Relaxed structures from a DFT study of an adatom of Cl on free-standing monolayer InSe

They can include metastable forms and reference structures, such as a clean host or a free molecule. Learned potentials proposed many of the starting structures, and made any amorphous part.

A slab (ClIn72Se72, charge +2, net moment 1 μB), relaxed in r2SCAN+rVV10:
145
Lattice="24.0428 0 0 -12.0214 20.8217 0 0 0 21" pbc="T T F"
Se -0.001 2.502 6.785
Se 2.055 5.948 6.855
Se -2.055 5.951 6.853
Se 4.103 2.241 7.015
Se 19.937 2.239 7.015
Se 0.001 9.341 7.041
Se 8.037 2.302 7.148
Se 16.005 2.303 7.149
Se 6.028 5.787 7.116
Se 18.013 5.786 7.113
Se -4.048 9.316 7.093
Se 4.046 9.316 7.093
Se 12.023 2.31 7.168
Se 10.022 5.777 7.199
Se 14.023 5.778 7.193
Se 8.024 9.28 7.189
Se 12.023 9.275 7.243
Se 16.017 9.277 7.176
Se -6.052 12.77 7.189
Se -2.026 12.769 7.174
Se 2.03 12.771 7.166
Se 6.05 12.774 7.188
Se 10.032 12.766 7.245
Se 14.009 12.764 7.239
Se -4.047 16.222 7.234
Se 0.003 16.223 7.243
Se 4.049 16.222 7.227
Se -6.035 19.668 7.228
Se -2.007 19.676 7.191
Se 2.011 19.675 7.191
Se 6.037 19.668 7.236
Se 12.02 16.242 7.32
Se -8.082 16.26 7.294
Se 8.082 16.262 7.3
Se -10.056 19.72 7.382
Se 10.055 19.719 7.38
In 2.09 3.609 8.004
In 21.948 3.612 7.998
In -0.001 0.347 8.233
In 0 6.972 8.189
In -4.009 6.985 8.324
In 4.006 6.986 8.325
In 6.02 3.468 8.378
In 18.021 3.469 8.379
In 8.003 6.949 8.425
In 16.039 6.952 8.425
In -6.019 10.442 8.44
In -2.016 10.416 8.367
In 2.016 10.422 8.368
In 6.012 10.449 8.442
In 0.005 13.875 8.434
In 8.014 0.014 8.461
In 12.024 0.01 8.46
In 16.029 0.015 8.465
In 4.044 0.061 8.523
In 20.002 0.061 8.527
In 10.022 3.449 8.451
In 14.022 3.453 8.452
In 12.025 6.935 8.455
In 10.006 10.438 8.482
In 14.042 10.437 8.482
In -8.029 13.909 8.517
In -4.037 13.89 8.466
In 4.035 13.895 8.469
In 8.025 13.911 8.521
In -6.037 17.375 8.532
In -2.026 17.378 8.47
In 2.034 17.377 8.472
In 6.033 17.373 8.537
In 12.023 13.898 8.552
In 13.988 17.37 8.648
In 10.055 17.372 8.652
Se -0.008 1.556 10.631
In 2.155 3.46 10.773
In 21.874 3.469 10.766
In 0 6.882 10.979
In -3.954 6.883 11.117
In 3.95 6.883 11.118
In 8.009 -0.001 11.246
In 12.024 0.003 11.246
In 16.036 0 11.249
In 5.984 3.441 11.174
In 10.007 3.44 11.238
In 14.036 3.444 11.239
In 18.054 3.444 11.176
In 7.982 6.923 11.213
In 12.025 6.916 11.249
In 16.059 6.926 11.212
In -5.981 10.373 11.225
In -1.999 10.355 11.152
In 1.998 10.361 11.152
In 5.974 10.38 11.227
In 0.005 13.841 11.227
In 9.995 10.404 11.272
In 14.054 10.403 11.271
In 7.993 13.849 11.306
In 16.046 13.845 11.302
In -4.019 13.851 11.254
In 4.017 13.856 11.256
In 12.023 13.851 11.342
In -6.025 17.347 11.315
In 6.022 17.346 11.32
In -2.021 17.361 11.263
In 2.028 17.36 11.264
In -8.029 20.812 11.313
In 8.035 20.814 11.317
In 10.034 17.303 11.435
In 14.01 17.297 11.429
Se -1.913 5.613 12.277
Se 1.911 5.611 12.278
Se 3.873 2.37 12.422
Se 20.168 2.374 12.422
Se 5.948 5.758 12.428
Se 18.092 5.76 12.43
Se 0.001 9.134 12.363
Se -3.963 9.165 12.444
Se 3.96 9.165 12.445
Se 7.968 2.32 12.504
Se 12.022 2.313 12.526
Se 16.073 2.322 12.507
Se 9.994 5.769 12.478
Se 14.051 5.77 12.484
Se 7.98 9.223 12.499
Se 12.023 9.236 12.494
Se 16.061 9.221 12.509
Se -5.986 12.664 12.544
Se -1.996 12.656 12.459
Se 1.998 12.656 12.469
Se -3.998 16.168 12.53
Se 0.002 16.17 12.466
Se 3.999 16.167 12.543
Se -2.004 19.674 12.524
Se 2.007 19.673 12.527
Se 5.983 12.668 12.55
Se 10.001 12.693 12.58
Se 14.043 12.691 12.583
Se -7.982 16.14 12.615
Se 7.983 16.144 12.619
Se -5.999 19.679 12.563
Se 6.002 19.681 12.564
Se 12.022 16.132 12.699
In 0.005 0.022 12.765
Se -9.8 19.527 12.846
Se 9.805 19.534 12.856
Cl 0.046 1.869 14.215

A slab (ClIn72Se72, net moment 1 μB), relaxed in r2SCAN+rVV10:
145
Lattice="24.0428 0 0 -12.0214 20.8217 0 0 0 21" pbc="T T F"
Se -0.001 2.313 6.438
Se 4.008 2.313 6.373
Se 8.012 2.316 6.365
Se 12.021 2.314 6.36
Se 16.03 2.316 6.368
Se 20.033 2.314 6.374
Se -2.006 5.783 6.378
Se 2.004 5.783 6.377
Se 6.012 5.781 6.366
Se 10.018 5.784 6.358
Se 14.023 5.784 6.359
Se 18.03 5.781 6.366
Se -4.007 9.256 6.356
Se 0 9.251 6.364
Se 4.006 9.256 6.356
Se 8.014 9.254 6.36
Se 12.021 9.253 6.358
Se 16.028 9.254 6.36
Se -6.009 12.724 6.356
Se -2.004 12.725 6.362
Se 2.004 12.725 6.362
Se 6.008 12.724 6.357
Se 10.02 12.725 6.368
Se 14.021 12.724 6.366
Se -8.017 16.194 6.38
Se -4.01 16.196 6.364
Se 0 16.195 6.362
Se 4.01 16.196 6.367
Se 8.015 16.194 6.38
Se 12.021 16.193 6.374
Se -10.019 19.665 6.435
Se -6.012 19.667 6.378
Se -2.003 19.663 6.357
Se 2.002 19.664 6.358
Se 6.01 19.667 6.379
Se 10.016 19.665 6.44
In 8.024 0.002 7.64
In 12.02 -0.001 7.635
In 16.017 0.002 7.642
In 6.013 3.472 7.647
In 10.019 3.473 7.636
In 14.022 3.473 7.637
In 18.029 3.472 7.649
In -0.001 6.944 7.65
In 4.013 6.949 7.639
In 8.017 6.941 7.636
In 12.021 6.941 7.635
In 16.025 6.941 7.637
In 20.028 6.949 7.64
In -6.01 10.412 7.633
In -2.005 10.411 7.637
In 2.004 10.411 7.637
In 6.009 10.411 7.634
In 10.018 10.407 7.637
In 14.023 10.408 7.637
In -4.008 13.881 7.637
In 0 13.881 7.637
In 4.007 13.88 7.639
In 8.01 13.871 7.642
In 12.021 13.878 7.649
In 16.032 13.87 7.64
In -2.004 17.352 7.638
In 2.003 17.352 7.639
In 4.022 0.01 7.662
In 20.017 0.011 7.665
In 2.021 3.48 7.661
In 22.02 3.48 7.662
In -6.007 17.35 7.651
In 10.018 17.331 7.664
In 14.024 17.333 7.664
In 6.007 17.35 7.653
In -0.001 0 7.759
In 4.023 0.036 10.441
In 8.028 0.001 10.423
In 12.02 -0.001 10.42
In 16.013 0 10.425
In 20.015 0.038 10.444
In 2.046 3.468 10.44
In 6.019 3.475 10.435
In 10.021 3.473 10.421
In 14.02 3.474 10.422
In 18.022 3.476 10.437
In 21.995 3.468 10.441
In -0.001 6.94 10.433
In 8.018 6.942 10.421
In 12.021 6.941 10.42
In 16.024 6.942 10.421
In -4.015 6.953 10.423
In 4.014 6.953 10.422
In -6.01 10.411 10.419
In -2.004 10.411 10.423
In 2.003 10.411 10.423
In 6.009 10.411 10.419
In 10.018 10.406 10.422
In 14.024 10.406 10.421
In -8.008 13.868 10.423
In -4.008 13.881 10.423
In 0 13.881 10.421
In 4.006 13.881 10.424
In 8.006 13.868 10.425
In 12.021 13.87 10.436
In 10.04 17.315 10.443
In 14 17.317 10.443
In -6.012 17.352 10.434
In -2.004 17.351 10.423
In 2.002 17.352 10.424
In 6.011 17.352 10.436
Se 4.026 2.324 11.746
Se 8.023 2.314 11.701
Se 12.02 2.313 11.696
Se 16.018 2.314 11.701
Se 20.016 2.325 11.748
Se -2.019 5.799 11.698
Se 2.018 5.798 11.697
Se 6.015 5.791 11.7
Se 10.02 5.785 11.698
Se 14.022 5.785 11.698
Se 18.026 5.792 11.702
Se -4.01 9.262 11.701
Se -0.001 9.258 11.7
Se 4.009 9.262 11.701
Se 8.012 9.254 11.696
Se 12.021 9.252 11.698
Se 16.029 9.255 11.695
Se -6.005 12.718 11.701
Se -2.003 12.725 11.696
Se 2.002 12.725 11.697
Se 6.005 12.718 11.702
Se 10.013 12.716 11.701
Se 14.029 12.716 11.702
Se -8.01 16.174 11.697
Se -4.004 16.192 11.701
Se -0.001 16.193 11.697
Se 4.003 16.193 11.701
Se 8.008 16.175 11.7
Se 12.021 16.172 11.748
Se -5.991 19.671 11.697
Se -1.997 19.663 11.701
Se 1.994 19.663 11.702
Se 5.989 19.67 11.702
Se -0.001 2.559 11.836
Se -9.808 19.543 11.84
Se 9.805 19.542 11.839
In -0.003 0.001 12.283
Cl 12.02 20.819 14.644

A slab (ClIn72Se72, net moment 1 μB), relaxed in r2SCAN+rVV10:
145
Lattice="24.0428 0 0 -12.0214 20.8217 0 0 0 21" pbc="T T F"
Se -2.024 5.871 6.431
Se 2.024 5.871 6.431
Se 4.063 2.28 6.511
Se 19.98 2.28 6.512
Se 0 2.328 6.581
Se 8.031 2.318 6.589
Se 12.021 2.318 6.602
Se 16.012 2.318 6.589
Se 6.017 5.788 6.589
Se 10.022 5.791 6.596
Se 14.021 5.791 6.596
Se 18.026 5.788 6.589
Se -4.023 9.286 6.57
Se 0 9.298 6.554
Se 4.023 9.286 6.57
Se 8.021 9.268 6.596
Se 12.021 9.264 6.607
Se 16.021 9.268 6.596
Se -6.02 12.745 6.604
Se 6.02 12.745 6.604
Se 10.026 12.74 6.62
Se 14.017 12.74 6.62
Se -2.009 12.753 6.585
Se 2.009 12.753 6.585
Se -8.032 16.216 6.647
Se -4.015 16.21 6.608
Se 0 16.21 6.604
Se 4.015 16.21 6.608
Se 8.032 16.216 6.647
Se -10.027 19.692 6.645
Se -6.017 19.674 6.64
Se -2.001 19.669 6.599
Se 2.001 19.669 6.599
Se 6.017 19.674 6.64
Se 10.028 19.692 6.645
Se 12.021 16.222 6.662
In 2.064 3.551 7.671
In 21.979 3.55 7.671
In 6.011 3.462 7.845
In 18.031 3.462 7.846
In 0 6.946 7.753
In -3.993 6.961 7.821
In 3.993 6.961 7.82
In -2.01 10.432 7.841
In 2.01 10.432 7.841
In 3.992 0.019 7.892
In 8.026 0.011 7.879
In 12.021 0.004 7.877
In 16.017 0.011 7.879
In 20.051 0.019 7.892
In 10.021 3.479 7.875
In 14.022 3.479 7.875
In 12.021 6.948 7.877
In 8.018 6.951 7.865
In 16.025 6.951 7.865
In -6.018 10.428 7.869
In 6.018 10.428 7.869
In 10.02 10.421 7.884
In 14.023 10.421 7.884
In -8.02 13.89 7.896
In -4.011 13.895 7.878
In 0 13.893 7.868
In 4.011 13.895 7.878
In 8.02 13.89 7.895
In 12.021 13.896 7.909
In -10.021 17.398 7.925
In -6.01 17.357 7.905
In -2.006 17.36 7.882
In 2.006 17.36 7.881
In 6.01 17.357 7.905
In 10.021 17.398 7.925
In 0 0.057 8.048
In 2.161 3.538 10.443
In 21.882 3.538 10.443
In 0 6.916 10.547
In 6.011 3.457 10.637
In 18.032 3.457 10.637
In -3.977 6.93 10.613
In 3.977 6.93 10.613
In 8.011 6.943 10.648
In 16.031 6.943 10.648
In -2.003 10.411 10.624
In 2.003 10.411 10.624
In 3.97 0.019 10.687
In 8.023 0.005 10.66
In 12.021 0 10.662
In 16.02 0.005 10.66
In 20.073 0.019 10.687
Se 0 1.946 10.651
In 10.017 3.476 10.66
In 14.026 3.476 10.66
In 12.021 6.941 10.662
In -6.005 10.403 10.654
In 6.005 10.403 10.653
In 10.015 10.407 10.669
In 14.027 10.407 10.67
In -8.008 13.868 10.678
In -4.005 13.882 10.664
In 0 13.88 10.652
In 4.005 13.882 10.664
In 8.008 13.868 10.678
In 12.021 13.868 10.694
In 10.041 17.348 10.712
In 14.002 17.348 10.712
In -6.012 17.352 10.686
In -2.006 17.354 10.667
In 2.005 17.354 10.667
In 6.012 17.352 10.686
Se 3.968 2.348 11.927
Se 8.008 2.322 11.933
Se 12.021 2.318 11.934
Se 16.035 2.322 11.934
Se 20.075 2.348 11.927
Se -1.961 5.739 11.87
Se 1.961 5.739 11.87
Se 5.986 5.782 11.89
Se 10.011 5.789 11.934
Se 14.032 5.789 11.934
Se 18.056 5.782 11.89
Se -3.99 9.231 11.905
Se 0 9.212 11.86
Se 3.99 9.231 11.904
Se 8.005 9.248 11.935
Se 16.038 9.248 11.935
Se 12.021 9.251 11.942
Se -5.997 12.708 11.942
Se -1.998 12.71 11.924
Se 1.998 12.71 11.924
Se 5.997 12.708 11.941
Se 0 16.19 11.935
Se 4.001 16.192 11.95
Se -6.009 19.686 11.928
Se -2.001 19.668 11.943
Se 2.001 19.668 11.943
Se 6.009 19.686 11.928
Se 10.011 12.713 11.958
Se 14.031 12.713 11.958
Se -8.009 16.176 11.952
Se -4.001 16.192 11.95
Se 8.009 16.176 11.952
Se 12.021 16.174 11.996
Se -9.806 19.531 12.193
Se 9.806 19.531 12.193
In 0 0.054 12.42
Cl 0.001 0.994 14.569

A slab (ClIn72Se72, net moment 1 μB), relaxed in HSE06:
145
Lattice="24.2335 0 0 -12.1167 20.9868 0 0 0 21" pbc="T T F"
Se 4.039 2.331 6.37
Se 8.077 2.334 6.358
Se 12.116 2.331 6.354
Se 16.156 2.334 6.357
Se 20.194 2.331 6.37
Se 0 2.364 6.373
Se -2.023 5.829 6.373
Se 2.023 5.829 6.374
Se 6.06 5.828 6.358
Se 10.098 5.83 6.352
Se 14.135 5.83 6.352
Se 18.173 5.828 6.358
Se -4.039 9.329 6.352
Se 0 9.326 6.357
Se 4.039 9.329 6.352
Se 8.078 9.328 6.355
Se 12.117 9.327 6.353
Se 16.155 9.328 6.354
Se -6.057 12.825 6.352
Se -2.02 12.825 6.357
Se 2.02 12.825 6.357
Se 6.057 12.824 6.352
Se 10.1 12.825 6.358
Se 14.134 12.825 6.358
Se -8.08 16.32 6.375
Se -4.041 16.324 6.358
Se 0 16.323 6.357
Se 4.04 16.324 6.358
Se 8.079 16.32 6.374
Se 12.117 16.323 6.371
Se -10.068 19.804 6.372
Se -6.057 19.823 6.374
Se -2.018 19.819 6.352
Se 2.017 19.819 6.352
Se 6.056 19.823 6.374
Se 10.068 19.804 6.372
In 0 -0.001 7.605
In 4.047 0.004 7.628
In 8.089 0.003 7.614
In 12.116 -0.001 7.608
In 16.144 0.003 7.614
In 20.185 0.004 7.628
In 2.028 3.503 7.629
In 6.063 3.5 7.617
In 10.099 3.5 7.609
In 14.134 3.5 7.609
In 18.17 3.5 7.617
In 22.205 3.503 7.628
In 0 7 7.621
In 4.047 7.003 7.613
In 8.08 6.996 7.609
In 12.116 6.996 7.607
In 16.152 6.996 7.609
In 20.186 7.003 7.613
In -6.058 10.494 7.608
In -2.02 10.493 7.61
In 2.02 10.493 7.61
In 6.057 10.494 7.608
In 10.098 10.491 7.609
In 14.135 10.491 7.609
In -4.04 13.991 7.611
In 0 13.991 7.61
In 4.039 13.991 7.611
In 8.075 13.98 7.614
In 12.117 13.986 7.618
In 16.158 13.98 7.614
In -6.054 17.486 7.623
In -2.02 17.489 7.611
In 2.019 17.489 7.611
In 6.054 17.486 7.622
In 10.096 17.48 7.629
In 14.137 17.48 7.629
In 4.046 0.031 10.425
In 8.09 0.001 10.411
In 12.116 -0.002 10.407
In 16.143 0.001 10.411
In 20.187 0.031 10.425
In 2.05 3.488 10.425
In 6.071 3.505 10.418
In 10.1 3.5 10.408
In 14.132 3.5 10.408
In 18.162 3.505 10.417
In 22.183 3.488 10.425
In -4.046 7.005 10.41
In 0 6.995 10.418
In 4.046 7.005 10.41
In 8.081 6.997 10.408
In 12.116 6.995 10.406
In 16.151 6.997 10.408
In -6.057 10.494 10.407
In -2.02 10.493 10.41
In 2.019 10.493 10.41
In 6.057 10.494 10.407
In 10.098 10.489 10.408
In 14.136 10.489 10.408
In -8.073 13.98 10.411
In -4.039 13.991 10.411
In 0 13.991 10.409
In 4.039 13.991 10.411
In 8.072 13.98 10.411
In 12.117 13.976 10.419
In -6.058 17.489 10.42
In -2.02 17.489 10.411
In 2.019 17.489 10.411
In 6.058 17.489 10.419
In 10.12 17.467 10.425
In 14.113 17.467 10.425
Se 4.057 2.342 11.697
Se 8.086 2.333 11.666
Se 12.116 2.331 11.661
Se 16.147 2.333 11.666
Se 20.175 2.343 11.697
Se -2.032 5.838 11.658
Se 2.032 5.838 11.659
Se 6.063 5.836 11.666
Se 10.099 5.831 11.662
Se 14.134 5.831 11.662
Se 18.169 5.836 11.666
Se -4.041 9.333 11.666
Se 0 9.33 11.666
Se 4.04 9.333 11.666
Se 8.077 9.328 11.661
Se 12.117 9.325 11.662
Se 16.156 9.328 11.661
Se -6.054 12.82 11.667
Se -2.019 12.825 11.662
Se 2.019 12.825 11.662
Se 6.054 12.82 11.666
Se 10.094 12.817 11.667
Se 14.139 12.817 11.667
Se -8.077 16.308 11.66
Se -4.036 16.321 11.667
Se 0 16.322 11.662
Se 4.036 16.321 11.667
Se 8.076 16.308 11.659
Se 12.116 16.302 11.697
Se -6.045 19.827 11.659
Se -2.014 19.819 11.666
Se 2.013 19.819 11.666
Se 6.044 19.827 11.659
Se 0 2.563 11.818
Se -9.897 19.705 11.819
Se 9.896 19.705 11.818
In -0.001 0 12.291
Cl 0.002 -0.001 14.648

A slab (ClIn72Se72, charge -1), relaxed in r2SCAN+rVV10:
145
Lattice="24.0428 0 0 -12.0214 20.8217 0 0 0 21" pbc="T T F"
Se 8.008 2.317 6.43
Se 12.022 2.315 6.427
Se 16.035 2.317 6.429
Se 20.043 2.31 6.449
Se -2.002 5.771 6.445
Se 2.002 5.771 6.445
Se 6.012 5.776 6.43
Se 10.019 5.785 6.427
Se 14.026 5.785 6.429
Se 18.032 5.777 6.432
Se -4.007 9.252 6.428
Se -0.001 9.251 6.43
Se 4.006 9.252 6.424
Se 8.016 9.253 6.429
Se 12.023 9.254 6.43
Se 16.028 9.254 6.433
Se -6.013 12.725 6.429
Se -2.006 12.722 6.434
Se 2.003 12.722 6.431
Se 6.012 12.725 6.423
Se 10.025 12.727 6.432
Se 14.019 12.727 6.435
Se -8.023 16.202 6.446
Se -4.01 16.194 6.431
Se -0.001 16.194 6.431
Se 4.009 16.194 6.426
Se 8.025 16.202 6.439
Se 12.023 16.201 6.449
Se -6.022 19.669 6.443
Se -2.006 19.664 6.423
Se 2.006 19.664 6.421
Se 6.023 19.669 6.437
Se 0 2.194 6.515
Se 4 2.309 6.451
Se -10.122 19.724 6.515
Se 10.127 19.727 6.518
In 8.006 0 7.701
In 16.039 -0.001 7.697
In -1.947 3.427 7.697
In 1.946 3.427 7.698
In 5.993 3.46 7.714
In 10.013 3.468 7.7
In 14.031 3.467 7.701
In 18.05 3.459 7.714
In -4.002 6.932 7.704
In 0.001 6.931 7.711
In 4.004 6.932 7.701
In 8.01 6.936 7.702
In 12.022 6.94 7.703
In 16.034 6.936 7.705
In -6.007 10.412 7.703
In -2.003 10.405 7.707
In 2.003 10.405 7.704
In 6.008 10.412 7.698
In 10.019 10.416 7.704
In 14.025 10.416 7.707
In -8.019 13.889 7.706
In -4.012 13.883 7.707
In -0.001 13.88 7.706
In 4.011 13.883 7.701
In 8.019 13.889 7.699
In 12.021 13.902 7.716
In -10.026 17.421 7.696
In -6.017 17.356 7.711
In -2.008 17.353 7.703
In 2.007 17.352 7.7
In 6.018 17.355 7.704
In 10.027 17.421 7.692
In -8.079 20.793 7.696
In 0.001 20.818 7.696
In 8.08 20.793 7.692
In 0.005 0.004 8.38
In 3.991 0.012 10.481
In 20.051 0.012 10.476
In 2.005 3.446 10.483
In 22.038 3.446 10.483
In 6 3.464 10.499
In 10.015 3.469 10.484
In 14.029 3.468 10.485
In 18.043 3.463 10.498
In -4.008 6.942 10.485
In 0 6.932 10.495
In 4.008 6.944 10.483
In 8.012 6.938 10.486
In 12.022 6.941 10.487
In 16.033 6.937 10.489
In -6.008 10.412 10.488
In -2.003 10.406 10.492
In 2.002 10.407 10.49
In 6.008 10.412 10.482
In 10.019 10.415 10.488
In 14.024 10.415 10.491
In -8.012 13.879 10.487
In -4.01 13.883 10.492
In 0 13.88 10.49
In 4.009 13.882 10.486
In 8.011 13.878 10.481
In 12.021 13.894 10.501
In -6.017 17.355 10.495
In -2.007 17.351 10.489
In 2.006 17.351 10.486
In 6.016 17.355 10.488
In 10.037 17.358 10.478
In 14.005 17.361 10.481
In -4.002 20.819 10.482
In 0 20.818 10.48
In 4.003 20.819 10.478
Se 8.012 16.178 11.749
Se 5.995 19.671 11.749
Se 4.007 2.312 11.788
Se 8.019 2.312 11.763
Se 12.022 2.312 11.755
Se 16.025 2.311 11.762
Se 20.036 2.311 11.786
Se -2.017 5.79 11.754
Se 2.019 5.792 11.753
Se 6.013 5.787 11.765
Se 10.019 5.784 11.76
Se 14.024 5.783 11.762
Se 18.031 5.785 11.767
Se -4.01 9.257 11.766
Se 0 9.255 11.767
Se 4.01 9.258 11.763
Se 8.013 9.254 11.757
Se 12.021 9.252 11.763
Se 16.029 9.253 11.761
Se -6.009 12.719 11.767
Se -2.004 12.723 11.763
Se 2.004 12.724 11.761
Se 6.008 12.719 11.761
Se 10.015 12.722 11.765
Se 14.026 12.722 11.769
Se -8.014 16.179 11.755
Se -4.005 16.193 11.767
Se 0.001 16.194 11.76
Se 4.005 16.193 11.761
Se 12.021 16.196 11.788
Se -5.994 19.673 11.753
Se -1.996 19.664 11.762
Se 1.998 19.664 11.759
Se 0 2.599 11.976
Se -9.774 19.525 11.97
Se 9.776 19.526 11.961
In 0.003 0.004 12.174
Cl 24.039 0 14.579

A slab (ClIn72Se72, charge -1), relaxed in HSE06:
145
Lattice="24.2335 0 0 -12.1167 20.9868 0 0 0 21" pbc="T T F"
Se 0 2.245 6.436
Se 4.031 2.328 6.418
Se 8.072 2.335 6.398
Se 12.117 2.333 6.395
Se 16.161 2.336 6.397
Se 20.203 2.329 6.417
Se -2.02 5.822 6.412
Se 2.02 5.822 6.412
Se 6.058 5.824 6.398
Se 10.097 5.83 6.394
Se 14.137 5.83 6.394
Se 18.176 5.824 6.398
Se -4.039 9.326 6.393
Se 0 9.326 6.394
Se 4.039 9.326 6.392
Se 8.078 9.327 6.395
Se 12.117 9.327 6.394
Se 16.155 9.327 6.396
Se -6.059 12.826 6.391
Se -2.021 12.824 6.395
Se 2.02 12.824 6.394
Se 6.059 12.826 6.389
Se 10.103 12.828 6.395
Se 14.132 12.828 6.396
Se -8.085 16.327 6.409
Se -4.04 16.324 6.392
Se 0 16.324 6.393
Se 4.04 16.324 6.39
Se 8.086 16.327 6.407
Se 12.117 16.332 6.414
Se -6.065 19.826 6.409
Se -2.021 19.822 6.39
Se 2.021 19.822 6.389
Se 6.066 19.826 6.407
Se -10.173 19.865 6.435
Se 10.174 19.866 6.435
In 8.07 0 7.647
In 16.164 0 7.646
In -1.955 3.455 7.632
In 1.955 3.455 7.633
In 10.092 3.495 7.647
In 14.142 3.495 7.647
In -4.035 6.99 7.65
In 4.035 6.989 7.65
In 8.073 6.992 7.648
In 12.117 6.996 7.646
In 16.161 6.992 7.648
In -6.055 10.495 7.645
In -2.019 10.49 7.647
In 2.019 10.489 7.646
In 6.055 10.495 7.643
In 10.098 10.499 7.646
In 14.136 10.499 7.647
In -8.081 13.998 7.647
In -4.042 13.994 7.645
In 0 13.991 7.645
In 4.042 13.994 7.644
In 8.082 13.998 7.645
In -2.023 17.491 7.644
In 2.024 17.491 7.643
In 6.065 17.493 7.648
In -10.103 17.566 7.629
In 10.103 17.566 7.628
In -8.147 20.953 7.631
In 0 20.983 7.643
In 8.148 20.954 7.63
In 6.04 3.488 7.658
In 18.193 3.488 7.657
In 0 6.989 7.654
In 12.117 14.012 7.654
In -6.065 17.493 7.65
In 0.001 0 8.279
In 4.012 0.014 10.434
In 8.078 -0.001 10.443
In 16.155 -0.001 10.442
In 20.221 0.014 10.433
In 2.018 3.469 10.436
In 10.093 3.496 10.446
In 14.14 3.496 10.445
In 22.215 3.469 10.436
In -4.038 6.997 10.446
In 4.038 6.997 10.445
In 8.074 6.994 10.446
In 12.117 6.996 10.444
In 16.159 6.994 10.446
In -6.055 10.496 10.444
In -2.018 10.49 10.447
In 2.018 10.49 10.446
In 6.055 10.496 10.442
In 10.098 10.498 10.445
In 14.136 10.498 10.445
In -8.076 13.992 10.443
In -4.041 13.994 10.445
In 0 13.992 10.443
In 4.041 13.994 10.443
In 8.077 13.992 10.441
In -6.066 17.493 10.448
In -2.023 17.49 10.444
In 2.023 17.49 10.443
In 6.066 17.493 10.445
In 10.123 17.504 10.431
In 14.11 17.504 10.432
In 0 20.983 10.441
In 6.051 3.494 10.456
In 18.183 3.494 10.455
In 0 6.987 10.451
In 12.117 13.999 10.452
Se 4.04 2.332 11.718
Se 8.081 2.331 11.703
Se 12.117 2.33 11.694
Se 16.153 2.331 11.702
Se 20.194 2.332 11.718
Se -2.03 5.831 11.688
Se 2.031 5.832 11.688
Se 6.06 5.833 11.704
Se 10.098 5.83 11.698
Se 14.135 5.83 11.698
Se 18.173 5.832 11.704
Se -4.04 9.332 11.701
Se 0 9.329 11.701
Se 4.041 9.332 11.7
Se 8.077 9.329 11.695
Se 12.117 9.327 11.697
Se 16.156 9.328 11.695
Se -6.056 12.823 11.699
Se -2.019 12.826 11.695
Se 2.02 12.826 11.695
Se 6.056 12.823 11.697
Se 10.095 12.823 11.701
Se 14.138 12.823 11.701
Se -8.082 16.314 11.685
Se -4.038 16.323 11.699
Se 0 16.324 11.694
Se 4.038 16.323 11.697
Se 8.082 16.314 11.683
Se 12.117 16.321 11.716
Se -6.052 19.829 11.685
Se -2.015 19.82 11.698
Se 2.016 19.82 11.697
Se 6.052 19.829 11.684
Se 0 2.593 11.913
Se -9.871 19.689 11.911
Se 9.871 19.689 11.909
In 0 -0.001 12.219
Cl 12.116 20.984 14.611
